Relaxed crystal structures

HfAuSn (F-43m), relaxed in r2SCAN:
{"group": "F-43m", "cell": {"a": 6.465}, "sites": [["Hf", "4a", 0, 0, 0], ["Sn", "4b", 0.5, 0.5, 0.5], ["Au", "4c", 0.25, 0.25, 0.25]]}

SmAu2Sn (Fm-3m), relaxed in r2SCAN:
{"group": "Fm-3m", "cell": {"a": 7.071}, "sites": [["Sm", "4a", 0, 0, 0], ["Au", "8c", 0.25, 0.25, 0.25], ["Sn", "4b", 0.5, 0.5, 0.5]]}

PaAu2Sn (I4/mmm), relaxed in r2SCAN:
{"group": "I4/mmm", "cell": {"a": 5.098, "c": 6.764}, "sites": [["Pa", "2a", 0, 0, 0], ["Au", "4d", 0, 0.5, 0.25], ["Sn", "2b", 0, 0, 0.5]]}

PaAu2Sn (P63/mmc), relaxed in r2SCAN:
{"group": "P6_3/mmc", "cell": {"a": 4.718, "c": 9.322}, "sites": [["Pa", "2c", "1/3", "2/3", 0.25], ["Sn", "2a", 0, 0, 0], ["Au", "4f", "1/3", "2/3", 0.6004]]}

ThAu2Sn (P63/mmc), relaxed in r2SCAN:
{"group": "P6_3/mmc", "cell": {"a": 4.76, "c": 9.535}, "sites": [["Th", "2c", "1/3", "2/3", 0.25], ["Sn", "2a", 0, 0, 0], ["Au", "4f", "1/3", "2/3", 0.6]]}

PaAu2Sn (Fm-3m), relaxed in PBEsol:
{"group": "Fm-3m", "cell": {"a": 6.965}, "sites": [["Pa", "4a", 0, 0, 0], ["Sn", "4b", 0.5, 0.5, 0.5], ["Au", "8c", 0.25, 0.25, 0.25]]}

PaAuSn (P63/mmc), relaxed in PBEsol:
{"group": "P6_3/mmc", "cell": {"a": 4.953, "c": 6.142}, "sites": [["Pa", "2a", 0, 0, 0], ["Au", "2c", "1/3", "2/3", 0.25], ["Sn", "2d", "1/3", "2/3", 0.75]]}

ThAu2Sn (Fm-3m), relaxed in r2SCAN:
{"group": "Fm-3m", "cell": {"a": 7.168}, "sites": [["Th", "4a", 0, 0, 0], ["Sn", "4b", 0.5, 0.5, 0.5], ["Au", "8c", 0.25, 0.25, 0.25]]}
